Relaxed point defects in Rb2Ge2S5 (C2/c)

Each is one defect in a periodic cell, named by the atoms that it adds and removes. Nearby atoms may have rearranged, and its site needn't be the most stable one. Unless it was free, the lattice is the bulk crystal's, which may come from another functional.

Cl in place of one S atom (ClGe16Rb16S39, charge -1), loosely relaxed in r2SCAN+rVV10:
72
Lattice="-5.1953 7.6826 -8.5853 -5.1953 -7.6826 -8.5853 -15.3223 0 0.3099" pbc="T T T"
S -11.101 -1.764 -14.914
S -18.713 0.618 -14.698
Rb -13.348 1.067 -13.896
Rb -16.704 -2.032 -13.773
S -22.582 -0.961 -13.394
Ge -17.405 1.897 -13.363
S -9.697 1.91 -13.059
S -13.634 -1.977 -12.438
S -18.712 3.276 -12.168
Ge -21.28 -1.995 -12.049
S -16.215 0.749 -12.028
Ge -10.86 3.132 -11.767
Rb -9.923 -1.147 -11.656
Rb -21.916 1.942 -11.614
S -7.223 -3.27 -10.952
S -19.936 -0.622 -10.991
S -14.866 4.408 -10.777
S -17.185 -3.335 -10.684
S -12.234 1.758 -10.624
S -9.577 4.437 -10.481
Ge -5.817 -4.37 -9.585
Rb -10.065 -5.509 -9.504
Ge -18.408 -1.64 -9.521
Ge -13.608 3.115 -9.456
Rb -14.764 -1.221 -9.333
Ge -10.976 5.761 -9.286
S -8.256 0.816 -9.116
Rb -17.977 1.784 -9.098
S -15.894 -6.879 -8.857
S -5.795 3.377 -8.933
S -13.337 -4.435 -8.701
S -10.872 -2.024 -8.648
S -18.712 5.847 -8.515
S -6.978 -5.52 -8.188
S -19.795 -3.002 -8.155
S -14.787 1.936 -8.144
S -12.314 4.379 -8.105
S -9.816 6.929 -7.934
Ge -7.108 1.979 -7.754
Ge -14.71 -5.752 -7.497
Rb -7.747 -2.044 -7.506
Rb -11.132 1.066 -7.377
Rb -15.586 5.535 -7.439
Ge -12.066 -3.185 -7.323
Rb -18.781 -6.416 -7.184
Ge -19.841 4.6 -7.218
Cl -17.045 -0.687 -7.007
S -5.803 0.648 -6.479
S -8.523 3.249 -6.513
S -16.075 -4.382 -6.305
S -13.396 -1.808 -6.14
S -10.814 -4.499 -6.022
S -18.567 3.285 -5.931
Rb -3.668 -2.169 -5.319
Ge -7.262 4.536 -5.182
Ge -4.608 1.917 -5.053
Ge -14.786 -3.14 -4.957
Rb -15.804 1.132 -4.937
S -9.447 -0.768 -4.705
S -6.928 -3.295 -4.561
S -14.73 4.243 -4.585
S -12.351 1.703 -4.483
S -5.988 3.241 -3.853
S -3.477 0.741 -3.695
S -15.943 -2.012 -3.584
Ge -8.273 -1.928 -3.369
Ge -13.378 3.06 -3.194
Rb -9.318 2.175 -3.088
Rb -12.318 -1.16 -2.868
S -7.041 -0.611 -2.025
S -14.69 1.818 -1.827
Rb -1.702 -0.929 -1.054

Cl in place of one S atom (ClGe16Rb16S39, atomic moments summing to 0.7 μB), relaxed in r2SCAN+rVV10:
72
Lattice="-5.1953 7.6826 -8.5853 -5.1953 -7.6826 -8.5853 -15.3223 0 0.3099" pbc="T T T"
S -11.047 -1.761 -14.957
S -18.721 0.634 -14.724
Rb -13.374 1.069 -13.896
Rb -16.655 -2.062 -13.745
Ge -17.422 1.932 -13.408
S -22.451 -0.854 -13.273
S -19.862 -3.348 -13.055
S -9.706 1.923 -13.092
S -13.585 -1.984 -12.478
S -18.745 3.314 -12.216
S -16.242 0.776 -12.066
Ge -21.239 -1.959 -11.919
Ge -10.878 3.108 -11.773
Ge -18.56 -4.577 -11.681
Rb -9.914 -1.114 -11.674
Rb -21.952 2.04 -11.581
S -7.237 -3.239 -10.902
S -19.941 -0.6 -10.709
S -14.881 4.393 -10.744
S -12.239 1.737 -10.609
S -9.594 4.398 -10.472
S -17.218 -3.298 -10.447
Rb -6.935 6.653 -9.661
Ge -5.911 -4.472 -9.592
Rb -10.163 -5.589 -9.51
Rb -14.594 -1.156 -9.47
Ge -13.604 3.102 -9.441
Ge -18.596 -1.833 -9.313
Rb -17.907 1.971 -9.256
Ge -10.978 5.729 -9.264
S -8.22 0.777 -9.106
S -15.91 -6.885 -8.889
S -5.756 3.345 -8.942
S -13.377 -4.414 -8.717
S -10.92 -1.986 -8.691
S -18.644 5.797 -8.559
S -7.074 -5.63 -8.234
S -14.784 1.916 -8.13
S -12.316 4.352 -8.08
S -19.914 -3.161 -8.009
S -9.815 6.891 -7.913
Ge -7.064 1.945 -7.757
Ge -14.742 -5.751 -7.523
Rb -7.844 -2.072 -7.471
Ge -12.096 -3.155 -7.359
Cl -17.235 -0.753 -7.37
Rb -15.544 5.569 -7.393
Rb -11.088 1.083 -7.339
Ge -19.797 4.585 -7.251
Rb -18.789 -6.511 -7.182
S -5.75 0.641 -6.46
S -8.464 3.231 -6.52
S -16.113 -4.387 -6.334
S -13.446 -1.776 -6.193
S -10.829 -4.449 -6.051
S -18.5 3.298 -5.96
Rb -3.753 -2.113 -5.265
Ge -7.2 4.534 -5.216
Rb -15.777 1.122 -5.094
Ge -4.545 1.946 -5.068
Ge -14.822 -3.121 -5.012
S -9.464 -0.784 -4.701
S -6.965 -3.324 -4.551
S -12.237 1.866 -4.405
S -5.911 3.276 -3.866
S -16 -1.934 -3.704
S -3.375 0.794 -3.717
Ge -8.301 -1.953 -3.358
Rb -9.168 2.119 -3.092
Rb -12.327 -1.113 -2.921
S -7.043 -0.652 -2.016
S -14.708 1.799 -1.843
